Relaxed structures from a DFT study of gaseous IrMeCl3; name: trichloro(methyl)iridium

They can include metastable forms and fragments. An ion may have rearranged or come apart. Learned potentials proposed many of the starting structures.

The neutral form of IrMeCl3 (1 C, 3 Cl, 3 H and 1 Ir atoms, doublet), relaxed in ωB97X-D3(BJ):
8
pbc="F F F"
Ir -0.033 -0.4 0.946
C -0.203 0.388 -0.894
H -1.277 0.519 -1.06
H 0.308 1.35 -0.919
H 0.215 -0.306 -1.621
Cl -0.482 1.491 2.04
Cl 2.133 -0.581 1.14
Cl -0.661 -2.461 0.369

The cation of IrMeCl3 (1 C, 3 Cl, 3 H and 1 Ir atoms, charge +1, singlet), relaxed in ωB97X-D3(BJ):
8
pbc="F F F"
Ir 0.039 -0.395 0.933
C -0.039 0.397 -0.937
H -1.094 0.549 -1.168
H 0.514 1.336 -0.901
H 0.427 -0.33 -1.603
Cl -0.921 1.194 1.99
Cl 2.16 -0.575 1.113
Cl -1.086 -2.175 0.573

The anion of IrMeCl3 (1 C, 3 Cl, 3 H and 1 Ir atoms, charge -1, singlet), relaxed in ωB97X-D3(BJ):
8
pbc="F F F"
Ir 0.2 -0.437 0.938
C -0.535 0.344 -0.745
H -1.631 0.274 -0.639
H -0.258 1.394 -0.849
H -0.23 -0.236 -1.617
Cl -0.006 1.592 2.06
Cl 2.422 -0.33 0.759
Cl 0.038 -2.601 0.092
